Relaxed structures from a DFT study of SF4 adsorbed on hydroxylated anatase TiO2(001), with 4.7 terminal OH per nm²

They can include metastable forms and reference structures, such as a clean host or a free molecule. Learned potentials proposed many of the starting structures, and made any amorphous part.

A slab (F4H12O78STi36), relaxed in r2SCAN+rVV10 with the first 63 atoms held:
131
Lattice="11.3252 0 0 0 11.3252 0 0 0 33" pbc="T T F"
H 8.209 0.358 5
H 1.219 0.565 5.51
H 5.074 3.08 5.616
O 7.602 0.597 5.709
H 11.316 2.146 5.725
O 0.296 0.587 5.818
O 3.492 0.589 5.821
H 3.692 1.567 5.768
H 7.426 2.144 5.76
O 11.254 3.138 5.788
O 4.137 3.077 5.883
O 7.269 3.125 5.881
O 0.017 5.879 6.621
O 3.733 5.895 6.627
O 7.56 5.909 6.598
O 11.28 9.149 6.622
O 3.805 9.166 6.598
O 7.571 9.197 6.658
Ti 11.31 4.165 7.205
Ti 3.755 10.856 7.22
Ti 7.536 10.867 7.233
Ti 3.772 4.221 7.28
Ti 7.527 4.213 7.252
Ti 11.322 10.812 7.269
Ti -0.001 7.499 7.414
Ti 3.772 7.538 7.405
Ti 7.549 7.511 7.417
O 9.453 11.131 7.65
O 5.666 11.151 7.643
O 1.909 3.917 7.657
O 9.411 4.004 7.693
O 5.644 4.198 7.778
O 5.663 7.532 7.775
O 9.434 7.519 7.785
O 1.884 7.566 7.78
O 1.871 10.9 7.752
O 3.765 3.738 9.233
O 7.541 3.722 9.218
O 11.323 3.737 9.187
O 7.551 11.246 9.197
O 11.315 11.25 9.237
O 3.781 11.277 9.204
O 3.774 7.502 9.328
O 7.546 7.479 9.333
O 11.324 7.494 9.337
Ti 1.874 3.714 9.639
Ti 9.431 3.734 9.633
Ti 5.655 11.305 9.639
Ti 9.438 11.298 9.65
Ti 5.659 3.75 9.663
Ti 1.887 7.501 9.727
Ti 5.658 7.518 9.728
Ti 9.437 7.51 9.728
Ti 1.89 11.271 9.658
O 1.877 1.839 10.058
O 5.665 1.846 10.059
O 9.434 1.844 10.06
O 1.883 5.615 10.093
O 5.657 5.631 10.125
O 9.435 5.617 10.103
O 1.894 9.389 10.119
O 5.66 9.404 10.093
O 9.427 9.398 10.096
O 1.87 11.286 11.646
O 5.675 11.291 11.619
O 9.433 11.294 11.639
O 1.875 3.719 11.675
O 5.669 3.724 11.692
O 9.424 3.726 11.678
O 1.887 7.51 11.675
O 5.649 7.519 11.696
O 9.433 7.508 11.685
Ti 1.881 9.408 12.038
Ti 5.66 9.414 12.029
Ti 9.432 9.415 12.029
Ti 1.871 1.848 12.098
Ti 5.679 1.84 12.094
Ti 9.433 1.867 12.099
Ti 1.875 5.603 12.098
Ti 5.661 5.594 12.121
Ti 9.43 5.602 12.124
O 3.77 9.426 12.433
O 7.546 9.382 12.425
O 11.32 9.377 12.431
O 3.774 1.819 12.512
O 7.562 1.818 12.536
O 11.308 1.82 12.539
O 3.771 5.615 12.528
O 11.319 5.594 12.542
O 7.535 5.618 12.571
O 1.877 1.62 14.041
O 5.675 1.555 14.021
O 1.892 6.003 14.004
O 1.883 9.436 13.993
O 9.431 9.438 13.98
O 5.66 9.472 13.979
O 9.433 1.715 14.103
O 5.622 5.81 14.104
O 9.444 5.876 14.062
Ti 3.772 9.444 14.348
Ti 7.545 9.389 14.344
Ti 11.319 9.397 14.348
Ti 3.778 1.418 14.465
Ti 7.554 1.401 14.533
Ti 11.315 1.418 14.53
Ti 7.549 6.043 14.549
Ti 0 6.079 14.514
Ti 3.768 6.113 14.476
O 3.795 7.792 15.106
O 7.524 7.77 15.127
O 11.31 7.785 15.145
O 7.563 11.061 15.127
O 11.319 11.076 15.116
O 3.759 11.082 15.162
O 3.839 2.516 15.875
H 3.753 3.522 15.933
O 0.182 5.01 15.905
O 3.461 5.013 15.937
O 7.576 4.998 15.947
O 0.106 2.444 16.049
O 7.392 2.426 16.044
H 0.094 4.021 16.026
H 7.532 4.01 16.072
H 2.544 5.061 16.254
H 0.661 2.125 16.781
H 6.796 2.135 16.753
S 3.737 1.404 18.036
F 2.015 1.505 18.057
F 5.438 1.456 18.13
F 3.742 2.902 18.469
F 3.692 0.804 19.483

A slab (F4H12O78STi36), relaxed in r2SCAN+rVV10 with the first 63 atoms held:
131
Lattice="11.3252 0 0 0 11.3252 0 0 0 33" pbc="T T F"
H 8.209 0.358 5
H 1.219 0.565 5.51
H 5.074 3.08 5.616
O 7.602 0.597 5.709
H 11.316 2.146 5.725
O 0.296 0.587 5.818
O 3.492 0.589 5.821
H 3.692 1.567 5.768
H 7.426 2.144 5.76
O 11.254 3.138 5.788
O 4.137 3.077 5.883
O 7.269 3.125 5.881
O 0.017 5.879 6.621
O 3.733 5.895 6.627
O 7.56 5.909 6.598
O 11.28 9.149 6.622
O 3.805 9.166 6.598
O 7.571 9.197 6.658
Ti 11.31 4.165 7.205
Ti 3.755 10.856 7.22
Ti 7.536 10.867 7.233
Ti 3.772 4.221 7.28
Ti 7.527 4.213 7.252
Ti 11.322 10.812 7.269
Ti -0.001 7.499 7.414
Ti 3.772 7.538 7.405
Ti 7.549 7.511 7.417
O 9.453 11.131 7.65
O 5.666 11.151 7.643
O 1.909 3.917 7.657
O 9.411 4.004 7.693
O 5.644 4.198 7.778
O 5.663 7.532 7.775
O 9.434 7.519 7.785
O 1.884 7.566 7.78
O 1.871 10.9 7.752
O 3.765 3.738 9.233
O 7.541 3.722 9.218
O 11.323 3.737 9.187
O 7.551 11.246 9.197
O 11.315 11.25 9.237
O 3.781 11.277 9.204
O 3.774 7.502 9.328
O 7.546 7.479 9.333
O 11.324 7.494 9.337
Ti 1.874 3.714 9.639
Ti 9.431 3.734 9.633
Ti 5.655 11.305 9.639
Ti 9.438 11.298 9.65
Ti 5.659 3.75 9.663
Ti 1.887 7.501 9.727
Ti 5.658 7.518 9.728
Ti 9.437 7.51 9.728
Ti 1.89 11.271 9.658
O 1.877 1.839 10.058
O 5.665 1.846 10.059
O 9.434 1.844 10.06
O 1.883 5.615 10.093
O 5.657 5.631 10.125
O 9.435 5.617 10.103
O 1.894 9.389 10.119
O 5.66 9.404 10.093
O 9.427 9.398 10.096
O 5.649 11.287 11.608
O 9.441 11.295 11.638
O 1.876 3.721 11.67
O 5.661 3.721 11.691
O 9.433 3.725 11.678
O 1.881 7.511 11.675
O 5.666 7.518 11.7
O 9.427 7.509 11.685
O 1.882 11.293 11.657
Ti 1.881 9.412 12.045
Ti 5.662 9.409 12.037
Ti 9.429 9.414 12.028
Ti 5.653 1.828 12.083
Ti 1.887 1.858 12.105
Ti 9.433 1.865 12.095
Ti 1.883 5.607 12.093
Ti 5.665 5.587 12.12
Ti 9.431 5.602 12.123
O 3.77 9.413 12.438
O 7.546 9.417 12.437
O 11.319 9.387 12.439
O 3.763 1.837 12.532
O 7.554 1.817 12.504
O 11.318 1.813 12.547
O 3.778 5.625 12.523
O 11.323 5.594 12.534
O 7.54 5.611 12.568
O 5.669 1.457 13.98
O 1.897 5.992 13.997
O 1.875 9.425 13.998
O 9.434 9.407 13.968
O 5.663 9.47 13.986
O 1.882 1.722 14.092
O 9.417 1.714 14.089
O 5.631 5.767 14.113
O 9.449 5.885 14.062
Ti 3.773 9.433 14.353
Ti 7.555 9.408 14.365
Ti 11.309 9.406 14.356
Ti 0.006 1.446 14.516
Ti 3.789 1.423 14.519
Ti 7.545 1.402 14.473
Ti 7.548 6.049 14.547
Ti 0.014 6.08 14.497
Ti 3.774 6.093 14.483
O 0.007 7.777 15.145
O 3.803 7.772 15.107
O 7.5 7.759 15.125
O 7.584 11.068 15.127
O 11.305 11.105 15.087
O 3.734 11.063 15.156
O 4.067 2.491 15.908
O 7.215 2.528 15.893
O 0.194 5.038 15.915
O 3.449 4.978 15.921
O 11.29 2.488 16.047
H 3.868 3.47 15.98
H 0.065 4.056 16.042
O 7.63 5.078 16.009
H 7.57 4.087 16.073
H 6.285 2.515 16.183
H 2.525 4.989 16.222
H 10.833 2.16 16.829
F 9.401 9.196 16.8
S 9.485 7.605 17.461
F 9.585 6.206 18.321
F 10.728 8.119 18.255
F 8.32 8.045 18.401

A slab (F4H12O78STi36), relaxed in r2SCAN+rVV10 with the first 63 atoms held:
131
Lattice="11.3252 0 0 0 11.3252 0 0 0 33" pbc="T T F"
H 8.209 0.358 5
H 1.219 0.565 5.51
H 5.074 3.08 5.616
O 7.602 0.597 5.709
H 11.316 2.146 5.725
O 0.296 0.587 5.818
O 3.492 0.589 5.821
H 3.692 1.567 5.768
H 7.426 2.144 5.76
O 11.254 3.138 5.788
O 4.137 3.077 5.883
O 7.269 3.125 5.881
O 0.017 5.879 6.621
O 3.733 5.895 6.627
O 7.56 5.909 6.598
O 11.28 9.149 6.622
O 3.805 9.166 6.598
O 7.571 9.197 6.658
Ti 11.31 4.165 7.205
Ti 3.755 10.856 7.22
Ti 7.536 10.867 7.233
Ti 3.772 4.221 7.28
Ti 7.527 4.213 7.252
Ti 11.322 10.812 7.269
Ti -0.001 7.499 7.414
Ti 3.772 7.538 7.405
Ti 7.549 7.511 7.417
O 9.453 11.131 7.65
O 5.666 11.151 7.643
O 1.909 3.917 7.657
O 9.411 4.004 7.693
O 5.644 4.198 7.778
O 5.663 7.532 7.775
O 9.434 7.519 7.785
O 1.884 7.566 7.78
O 1.871 10.9 7.752
O 3.765 3.738 9.233
O 7.541 3.722 9.218
O 11.323 3.737 9.187
O 7.551 11.246 9.197
O 11.315 11.25 9.237
O 3.781 11.277 9.204
O 3.774 7.502 9.328
O 7.546 7.479 9.333
O 11.324 7.494 9.337
Ti 1.874 3.714 9.639
Ti 9.431 3.734 9.633
Ti 5.655 11.305 9.639
Ti 9.438 11.298 9.65
Ti 5.659 3.75 9.663
Ti 1.887 7.501 9.727
Ti 5.658 7.518 9.728
Ti 9.437 7.51 9.728
Ti 1.89 11.271 9.658
O 1.877 1.839 10.058
O 5.665 1.846 10.059
O 9.434 1.844 10.06
O 1.883 5.615 10.093
O 5.657 5.631 10.125
O 9.435 5.617 10.103
O 1.894 9.389 10.119
O 5.66 9.404 10.093
O 9.427 9.398 10.096
O 5.645 11.285 11.602
O 9.434 11.296 11.637
O 1.865 3.723 11.672
O 5.672 3.723 11.694
O 9.432 3.725 11.68
O 1.887 7.513 11.671
O 5.658 7.517 11.698
O 9.432 7.507 11.69
O 1.886 11.295 11.656
Ti 1.884 9.413 12.041
Ti 5.654 9.408 12.032
Ti 9.429 9.414 12.03
Ti 5.65 1.825 12.079
Ti 1.882 1.859 12.107
Ti 9.429 1.863 12.099
Ti 1.886 5.611 12.093
Ti 5.667 5.587 12.122
Ti 9.438 5.598 12.129
O 3.769 9.418 12.438
O 7.542 9.417 12.425
O 11.32 9.4 12.427
O 7.549 1.819 12.51
O 11.312 1.813 12.548
O 3.761 1.853 12.53
O 0 5.611 12.542
O 3.78 5.614 12.526
O 7.547 5.628 12.576
O 5.662 1.392 13.962
O 1.901 6.029 13.987
O 1.877 9.409 13.994
O 9.431 9.412 13.973
O 5.659 9.455 13.983
O 1.881 1.691 14.087
O 9.408 1.689 14.093
O 5.636 5.778 14.112
O 9.458 5.829 14.088
Ti 7.543 9.396 14.347
Ti 11.316 9.411 14.345
Ti 3.77 9.426 14.359
Ti 3.786 1.408 14.508
Ti 7.534 1.374 14.473
Ti 11.323 1.433 14.519
Ti 0.023 6.098 14.507
Ti 3.775 6.095 14.486
Ti 7.554 6.045 14.551
O 3.808 7.769 15.12
O 7.536 7.752 15.116
O 11.298 7.784 15.14
O 7.588 11.04 15.139
O 11.294 11.082 15.105
O 3.728 11.052 15.162
O 4.096 2.498 15.874
O 7.138 2.512 15.862
H 0.244 4.047 15.929
O 3.432 4.972 15.908
O 0.307 5.052 15.931
O 11.302 2.533 15.973
H 3.863 3.469 15.96
H 7.457 4.03 16.006
O 7.578 5.026 16.005
H 6.199 2.484 16.129
H 2.509 5.003 16.216
H 10.638 2.547 16.694
S 9.53 5.077 17.826
F 9.63 3.302 17.902
F 9.42 6.715 17.935
F 8.326 4.946 18.803
F 10.679 5.098 18.884

A slab (F4H12O78STi36), relaxed in r2SCAN+rVV10 with the first 63 atoms held:
131
Lattice="11.3252 0 0 0 11.3252 0 0 0 33" pbc="T T F"
H 8.209 0.358 5
H 1.219 0.565 5.51
H 5.074 3.08 5.616
O 7.602 0.597 5.709
H 11.316 2.146 5.725
O 0.296 0.587 5.818
O 3.492 0.589 5.821
H 3.692 1.567 5.768
H 7.426 2.144 5.76
O 11.254 3.138 5.788
O 4.137 3.077 5.883
O 7.269 3.125 5.881
O 0.017 5.879 6.621
O 3.733 5.895 6.627
O 7.56 5.909 6.598
O 11.28 9.149 6.622
O 3.805 9.166 6.598
O 7.571 9.197 6.658
Ti 11.31 4.165 7.205
Ti 3.755 10.856 7.22
Ti 7.536 10.867 7.233
Ti 3.772 4.221 7.28
Ti 7.527 4.213 7.252
Ti 11.322 10.812 7.269
Ti -0.001 7.499 7.414
Ti 3.772 7.538 7.405
Ti 7.549 7.511 7.417
O 9.453 11.131 7.65
O 5.666 11.151 7.643
O 1.909 3.917 7.657
O 9.411 4.004 7.693
O 5.644 4.198 7.778
O 5.663 7.532 7.775
O 9.434 7.519 7.785
O 1.884 7.566 7.78
O 1.871 10.9 7.752
O 3.765 3.738 9.233
O 7.541 3.722 9.218
O 11.323 3.737 9.187
O 7.551 11.246 9.197
O 11.315 11.25 9.237
O 3.781 11.277 9.204
O 3.774 7.502 9.328
O 7.546 7.479 9.333
O 11.324 7.494 9.337
Ti 1.874 3.714 9.639
Ti 9.431 3.734 9.633
Ti 5.655 11.305 9.639
Ti 9.438 11.298 9.65
Ti 5.659 3.75 9.663
Ti 1.887 7.501 9.727
Ti 5.658 7.518 9.728
Ti 9.437 7.51 9.728
Ti 1.89 11.271 9.658
O 1.877 1.839 10.058
O 5.665 1.846 10.059
O 9.434 1.844 10.06
O 1.883 5.615 10.093
O 5.657 5.631 10.125
O 9.435 5.617 10.103
O 1.894 9.389 10.119
O 5.66 9.404 10.093
O 9.427 9.398 10.096
O 5.647 11.289 11.611
O 9.442 11.296 11.636
O 1.869 3.718 11.674
O 5.674 3.722 11.691
O 9.427 3.724 11.678
O 1.887 7.51 11.675
O 5.656 7.517 11.699
O 9.431 7.511 11.687
O 1.883 11.291 11.651
Ti 1.886 9.409 12.039
Ti 5.654 9.41 12.033
Ti 9.43 9.415 12.029
Ti 5.658 1.834 12.084
Ti 1.885 1.852 12.108
Ti 9.43 1.866 12.091
Ti 1.878 5.604 12.098
Ti 5.669 5.59 12.124
Ti 9.431 5.603 12.124
O 3.769 9.408 12.442
O 7.544 9.405 12.423
O 11.321 9.381 12.43
O 3.766 1.846 12.528
O 7.556 1.808 12.513
O 3.777 5.608 12.528
O 11.321 5.597 12.538
O 11.311 1.816 12.551
O 7.541 5.621 12.57
O 5.671 1.488 13.991
O 1.893 6.006 13.999
O 1.881 9.446 13.991
O 5.657 9.471 13.98
O 9.435 9.458 13.978
O 1.881 1.644 14.076
O 9.417 1.709 14.096
O 5.635 5.779 14.112
O 9.449 5.879 14.06
Ti 7.54 9.409 14.344
Ti 11.317 9.408 14.345
Ti 3.765 9.422 14.364
Ti 3.791 1.417 14.506
Ti 7.546 1.397 14.492
Ti 11.31 1.431 14.519
Ti 0.005 6.094 14.508
Ti 3.774 6.081 14.479
Ti 7.557 6.06 14.557
O 3.814 7.762 15.096
O 7.531 7.782 15.121
O 11.304 7.802 15.136
O 0.003 11.091 15.148
O 7.574 11.062 15.139
O 3.77 11.063 15.169
O 3.984 2.462 15.926
O 7.228 2.507 15.924
O 0.185 5.042 15.911
O 3.446 4.967 15.917
O 0.004 2.494 16.012
H 3.813 3.448 15.993
H 0.051 4.055 16.008
O 7.622 5.059 15.991
H 7.573 4.068 16.062
H 6.309 2.488 16.241
H 2.527 5.011 16.232
H 0.443 2.177 16.821
F 2.171 9.478 16.965
S 1.824 11.051 17.395
F 1.413 1.273 18.046
F 0.579 10.505 18.153
F 2.898 10.949 18.512

A slab (F4H12O78STi36), relaxed in r2SCAN+rVV10 with the first 63 atoms held:
131
Lattice="11.3252 0 0 0 11.3252 0 0 0 33" pbc="T T F"
H 8.209 0.358 5
H 1.219 0.565 5.51
H 5.074 3.08 5.616
O 7.602 0.597 5.709
H 11.316 2.146 5.725
O 0.296 0.587 5.818
O 3.492 0.589 5.821
H 3.692 1.567 5.768
H 7.426 2.144 5.76
O 11.254 3.138 5.788
O 4.137 3.077 5.883
O 7.269 3.125 5.881
O 0.017 5.879 6.621
O 3.733 5.895 6.627
O 7.56 5.909 6.598
O 11.28 9.149 6.622
O 3.805 9.166 6.598
O 7.571 9.197 6.658
Ti 11.31 4.165 7.205
Ti 3.755 10.856 7.22
Ti 7.536 10.867 7.233
Ti 3.772 4.221 7.28
Ti 7.527 4.213 7.252
Ti 11.322 10.812 7.269
Ti -0.001 7.499 7.414
Ti 3.772 7.538 7.405
Ti 7.549 7.511 7.417
O 9.453 11.131 7.65
O 5.666 11.151 7.643
O 1.909 3.917 7.657
O 9.411 4.004 7.693
O 5.644 4.198 7.778
O 5.663 7.532 7.775
O 9.434 7.519 7.785
O 1.884 7.566 7.78
O 1.871 10.9 7.752
O 3.765 3.738 9.233
O 7.541 3.722 9.218
O 11.323 3.737 9.187
O 7.551 11.246 9.197
O 11.315 11.25 9.237
O 3.781 11.277 9.204
O 3.774 7.502 9.328
O 7.546 7.479 9.333
O 11.324 7.494 9.337
Ti 1.874 3.714 9.639
Ti 9.431 3.734 9.633
Ti 5.655 11.305 9.639
Ti 9.438 11.298 9.65
Ti 5.659 3.75 9.663
Ti 1.887 7.501 9.727
Ti 5.658 7.518 9.728
Ti 9.437 7.51 9.728
Ti 1.89 11.271 9.658
O 1.877 1.839 10.058
O 5.665 1.846 10.059
O 9.434 1.844 10.06
O 1.883 5.615 10.093
O 5.657 5.631 10.125
O 9.435 5.617 10.103
O 1.894 9.389 10.119
O 5.66 9.404 10.093
O 9.427 9.398 10.096
O 5.684 11.297 11.624
O 9.434 11.285 11.636
O 1.833 3.715 11.669
O 5.71 3.722 11.669
O 9.428 3.722 11.684
O 1.911 7.512 11.689
O 5.625 7.525 11.7
O 9.429 7.516 11.68
O 1.847 11.292 11.655
Ti 1.888 9.408 12.041
Ti 5.635 9.419 12.03
Ti 9.426 9.413 12.027
Ti 1.904 1.848 12.113
Ti 5.631 1.849 12.079
Ti 9.428 1.86 12.095
Ti 1.88 5.6 12.095
Ti 5.654 5.593 12.092
Ti 9.428 5.604 12.115
O 3.781 5.573 12.44
O 7.532 9.39 12.426
O 11.321 9.383 12.436
O 3.762 9.534 12.425
O 3.771 1.84 12.48
O 7.562 1.774 12.519
O 11.306 1.775 12.549
O 11.316 5.644 12.525
O 7.538 5.66 12.549
O 5.679 1.755 14.037
O 1.896 5.791 14.039
O 1.892 9.371 14.021
O 5.634 9.425 14
O 9.421 9.39 13.988
O 9.423 1.704 14.11
O 1.862 1.776 14.111
O 5.638 5.592 14.098
O 9.437 5.849 14.053
Ti 7.532 9.363 14.327
Ti 11.311 9.368 14.34
Ti 3.761 9.543 14.342
F 3.805 7.568 14.373
Ti 0.024 1.407 14.504
Ti 7.577 1.402 14.485
Ti 3.806 5.637 14.469
Ti 0.003 6.038 14.515
Ti 7.564 6.001 14.54
Ti 3.868 1.712 14.616
H 2.468 3.704 14.638
O 3.436 3.755 14.632
O 3.726 11.236 14.833
O 7.476 7.723 15.101
O 11.323 7.75 15.133
O 7.526 11.048 15.071
O 11.314 11.055 15.088
O 0.045 4.985 15.915
O 7.388 2.405 16.034
H 0.007 3.994 16.038
O 7.621 4.984 15.97
O 11.264 2.43 16.058
H 7.582 3.994 16.063
F 3.841 5.883 16.279
O 4.27 2.037 16.386
H 6.511 2.266 16.433
O 3.835 9.044 16.487
H 10.55 2.218 16.671
H 4.12 2.936 16.702
F 2.035 7.694 17.305
S 3.496 8.187 17.598
F 3.034 9.215 18.717
